Relaxed surfaces of Gd2Mo4O15 (P-1)

Miller indices refer to the conventional cell with roughly a = 9.3 Å, b = 10.9 Å, c = 11.4 Å, alpha = 104.2°, beta = 109.3°, gamma = 109.3°. A slab's termination, or an adsorbate's site, needn't be the most stable one. Unless it was free, the lattice is the bulk crystal's, which may come from another functional.

A (1-10) slab with H added as an adsorbate (6 Gd, 1 H, 12 Mo and 45 O atoms, net moment 1 μB), relaxed in r2SCAN with the first 22 atoms held:
64
Lattice="11.4724 0 0 -5.6688 10.3225 0 0 0 23.9057" pbc="T T F"
O 2.194 7.615 6.502
Gd 0.891 5.618 6.846
O 8.086 0.253 6.908
O -1.28 6.175 7.242
O 2.78 4.54 7.284
Mo 2.873 8.958 7.481
O 5.397 3.33 7.558
O 0.072 3.659 7.639
O 8.013 4.366 7.635
O 4.624 8.872 7.749
Gd 7.328 2.192 8.089
Mo 3.895 3.689 8.409
Mo -2.594 5.713 8.383
O 5.655 0.698 8.602
O 0.551 1.008 8.589
O -3.676 7.085 8.615
O 9.456 2.127 8.876
O 3.241 2.197 8.93
O 0.896 6.278 8.872
O -2.755 9.827 8.859
Mo -0.293 2.501 8.95
O 2.085 8.763 9.032
Gd -4.893 9.096 9.338
Mo -1.197 10.166 9.581
O 4.291 4.677 9.849
O -0.494 8.524 9.83
O -1.958 5.153 9.942
O 5.324 7.241 9.879
O 6.826 2.842 10.205
Mo 1.051 7.329 10.299
O 0.151 3.22 10.509
O 2.765 6.784 10.663
Mo 4.507 6.272 11.029
O 11.185 0.028 11.067
O 4.334 0.566 11.189
O 0.231 6.424 11.511
O -3.878 8.315 11.471
O 6.183 5.275 11.7
Mo 6.742 3.582 11.793
O 1.364 8.877 11.826
Gd -0.941 4.501 12.094
O 3.488 4.75 12.317
O 8.373 3.542 12.492
O 4.546 7.281 12.541
Mo 0.02 0.72 12.671
O 8.522 0.84 12.691
O 1.761 0.956 12.802
H 8.596 1.824 12.778
O 5.661 2.64 12.797
O -0.702 2.305 12.937
O -2.236 6.336 12.854
Mo -3.219 7.792 13.019
Gd 3.953 1.048 13.318
Mo 1.766 9.798 13.251
O 0.969 4.663 13.627
O -2.225 9.122 13.647
Mo 2.718 4.549 13.869
O 5.995 0.083 14.018
O 5.321 9.908 13.952
O 6.952 7.456 14.209
O 3.182 2.921 14.441
O 2.646 8.821 14.407
Gd 4.732 7.77 14.522
O 3.416 5.839 14.899

A (1-10) slab with H added as an adsorbate (6 Gd, 1 H, 12 Mo and 45 O atoms, net moment 1 μB), relaxed in r2SCAN with the first 22 atoms held:
64
Lattice="11.4724 0 0 -5.6688 10.3225 0 0 0 23.9057" pbc="T T F"
O 2.194 7.615 6.502
Gd 0.891 5.618 6.846
O 8.086 0.253 6.908
O -1.28 6.175 7.242
O 2.78 4.54 7.284
Mo 2.873 8.958 7.481
O 5.397 3.33 7.558
O 0.072 3.659 7.639
O 8.013 4.366 7.635
O 4.624 8.872 7.749
Gd 7.328 2.192 8.089
Mo 3.895 3.689 8.409
Mo -2.594 5.713 8.383
O 5.655 0.698 8.602
O 0.551 1.008 8.589
O -3.676 7.085 8.615
O 9.456 2.127 8.876
O 3.241 2.197 8.93
O 0.896 6.278 8.872
O -2.755 9.827 8.859
Mo -0.293 2.501 8.95
O 2.085 8.763 9.032
Gd -4.907 9.084 9.34
Mo -1.195 10.15 9.577
O -0.515 8.496 9.795
O 4.302 4.653 9.862
O -1.969 5.144 9.945
O 5.329 7.208 9.869
O 6.828 2.807 10.241
Mo 1.052 7.347 10.305
O 0.161 3.224 10.504
O 2.765 6.773 10.658
O 11.138 0.014 11.045
Mo 4.495 6.261 11.03
O 4.328 0.536 11.19
O 0.233 6.443 11.527
O -3.935 8.273 11.47
O 6.209 5.216 11.68
O 1.37 8.895 11.72
Mo 6.714 3.536 11.814
Gd -0.878 4.528 12.096
O 3.506 4.728 12.321
O 4.565 7.227 12.544
Mo -0.017 0.714 12.645
O 8.419 3.467 12.612
O 1.724 0.943 12.762
O 8.322 0.883 12.754
H 8.628 2.497 12.806
O 5.58 2.662 12.774
O -2.293 6.276 12.84
O -0.731 2.306 12.911
Mo -3.285 7.734 13.018
Mo 1.723 9.808 13.204
Gd 3.915 0.969 13.331
O 0.974 4.645 13.613
O -2.312 9.066 13.662
Mo 2.725 4.52 13.868
O 5.306 9.904 13.93
O 5.899 0.047 13.974
O 6.885 7.398 14.198
O 3.175 2.891 14.435
O 2.648 8.826 14.362
Gd 4.651 7.793 14.536
O 3.41 5.806 14.905

A (1-10) slab with H added as an adsorbate (6 Gd, 1 H, 12 Mo and 45 O atoms, net moment 1 μB), relaxed in r2SCAN with the first 22 atoms held:
64
Lattice="11.4724 0 0 -5.6688 10.3225 0 0 0 23.9057" pbc="T T F"
O 2.194 7.615 6.502
Gd 0.891 5.618 6.846
O 8.086 0.253 6.908
O -1.28 6.175 7.242
O 2.78 4.54 7.284
Mo 2.873 8.958 7.481
O 5.397 3.33 7.558
O 0.072 3.659 7.639
O 8.013 4.366 7.635
O 4.624 8.872 7.749
Gd 7.328 2.192 8.089
Mo 3.895 3.689 8.409
Mo -2.594 5.713 8.383
O 5.655 0.698 8.602
O 0.551 1.008 8.589
O -3.676 7.085 8.615
O 9.456 2.127 8.876
O 3.241 2.197 8.93
O 0.896 6.278 8.872
O -2.755 9.827 8.859
Mo -0.293 2.501 8.95
O 2.085 8.763 9.032
Gd -4.883 9.056 9.278
Mo -1.193 10.157 9.581
O -0.5 8.517 9.822
O 4.285 4.659 9.854
O -1.942 5.165 9.938
O 5.327 7.228 9.862
O 6.904 2.818 10.239
Mo 1.073 7.34 10.31
O 0.099 3.153 10.561
O 2.775 6.769 10.647
Mo 4.52 6.251 11.013
O 5.475 10.302 11.027
O 4.319 0.557 11.187
O 0.243 6.438 11.524
O -3.974 8.353 11.476
O 6.142 5.234 11.68
Mo 6.78 3.564 11.829
O 1.411 8.869 11.754
Gd -0.98 4.598 12.066
O 3.429 4.717 12.305
O 8.378 3.765 12.533
O 4.53 7.239 12.537
Mo 0.018 0.694 12.58
O 8.323 0.883 12.744
O 1.692 1.129 12.667
O -2.218 6.468 12.84
O 5.692 2.645 12.853
H 9.524 1.978 12.999
O -0.986 2.252 12.977
Mo -3.313 7.835 13.031
Mo 1.748 9.804 13.222
Gd 4.003 1.059 13.321
O 0.898 4.573 13.595
O -2.439 9.229 13.693
Mo 2.655 4.505 13.846
O 5.464 9.853 13.832
O 5.904 0.011 13.98
O 6.88 7.387 14.203
O 3.139 2.892 14.435
O 2.72 8.878 14.398
Gd 4.637 7.702 14.524
O 3.33 5.806 14.881

A (1-10) slab with H added as an adsorbate (6 Gd, 1 H, 12 Mo and 45 O atoms, net moment 1 μB), relaxed in r2SCAN with the first 22 atoms held:
64
Lattice="11.4724 0 0 -5.6688 10.3225 0 0 0 23.9057" pbc="T T F"
O 2.194 7.615 6.502
Gd 0.891 5.618 6.846
O 8.086 0.253 6.908
O -1.28 6.175 7.242
O 2.78 4.54 7.284
Mo 2.873 8.958 7.481
O 5.397 3.33 7.558
O 0.072 3.659 7.639
O 8.013 4.366 7.635
O 4.624 8.872 7.749
Gd 7.328 2.192 8.089
Mo 3.895 3.689 8.409
Mo -2.594 5.713 8.383
O 5.655 0.698 8.602
O 0.551 1.008 8.589
O -3.676 7.085 8.615
O 9.456 2.127 8.876
O 3.241 2.197 8.93
O 0.896 6.278 8.872
O -2.755 9.827 8.859
Mo -0.293 2.501 8.95
O 2.085 8.763 9.032
Gd -4.888 9.071 9.295
Mo -1.197 10.168 9.585
O -0.494 8.527 9.836
O 4.276 4.664 9.854
O -1.945 5.164 9.939
O 5.326 7.229 9.861
O 6.898 2.839 10.241
Mo 1.054 7.331 10.301
O 0.125 3.188 10.535
O 2.769 6.783 10.639
Mo 4.506 6.264 11.011
O 5.524 10.303 11.023
O 4.337 0.567 11.192
O 0.247 6.416 11.517
O -3.922 8.333 11.471
O 6.109 5.241 11.69
Mo 6.762 3.576 11.835
O 1.403 8.876 11.811
Gd -0.975 4.536 12.087
O 3.41 4.756 12.311
O 8.35 3.811 12.545
O 4.525 7.29 12.516
Mo 0.059 0.732 12.58
O 8.197 1.067 12.62
O 1.746 1.209 12.67
H 9.069 1.577 12.769
O -0.986 2.161 12.846
O 5.669 2.652 12.857
O -2.169 6.473 12.857
Mo -3.267 7.837 13.031
Mo 1.725 9.868 13.212
Gd 3.943 1.115 13.315
O 0.893 4.597 13.628
O -2.407 9.247 13.686
Mo 2.654 4.565 13.865
O 5.484 9.89 13.86
O 5.896 0.005 13.987
O 6.913 7.383 14.194
O 2.731 9.018 14.367
O 3.169 2.971 14.476
Gd 4.711 7.775 14.488
O 3.32 5.904 14.86

A (1-10) slab (6 Gd, 12 Mo and 45 O atoms), relaxed in r2SCAN with the first 22 atoms held:
63
Lattice="11.4724 0 0 -5.6688 10.3225 0 0 0 23.9057" pbc="T T F"
O 2.194 7.615 6.502
Gd 0.891 5.618 6.846
O 8.086 0.253 6.908
O -1.28 6.175 7.242
O 2.78 4.54 7.284
Mo 2.873 8.958 7.481
O 5.397 3.33 7.558
O 0.072 3.659 7.639
O 8.013 4.366 7.635
O 4.624 8.872 7.749
Gd 7.328 2.192 8.089
Mo 3.895 3.689 8.409
Mo -2.594 5.713 8.383
O 5.655 0.698 8.602
O 0.551 1.008 8.589
O -3.676 7.085 8.615
O 9.456 2.127 8.876
O 3.241 2.197 8.93
O 0.896 6.278 8.872
O -2.755 9.827 8.859
Mo -0.293 2.501 8.95
O 2.085 8.763 9.032
Gd -4.911 9.103 9.347
Mo -1.196 10.153 9.575
O 4.28 4.685 9.847
O -0.498 8.481 9.811
O -1.961 5.154 9.937
O 5.313 7.231 9.891
O 6.866 2.802 10.231
Mo 1.015 7.327 10.303
O 0.138 3.218 10.511
O 2.77 6.755 10.633
O 11.157 0.022 11.035
Mo 4.496 6.261 11.044
O 4.342 0.533 11.177
O 0.22 6.324 11.439
O -3.915 8.319 11.448
O 6.088 5.227 11.649
O 1.349 8.735 11.72
Mo 6.745 3.542 11.822
Gd -0.989 4.464 12.125
O 3.44 4.775 12.306
O 8.317 3.747 12.542
O 4.58 7.283 12.479
Mo 0.021 0.743 12.626
O 8.22 0.807 12.578
O 1.754 1.056 12.702
O 5.644 2.639 12.837
O -2.205 6.415 12.846
O -0.77 2.282 12.914
Mo -3.279 7.801 13.015
Mo 1.707 9.771 13.161
Gd 3.946 1.061 13.338
O 0.934 4.667 13.645
O -2.385 9.171 13.688
O 5.883 0.006 13.932
Mo 2.685 4.573 13.872
O 5.406 9.908 13.919
O 6.871 7.38 14.157
O 2.721 8.903 14.352
O 3.165 2.96 14.454
Gd 4.677 7.842 14.536
O 3.382 5.891 14.869
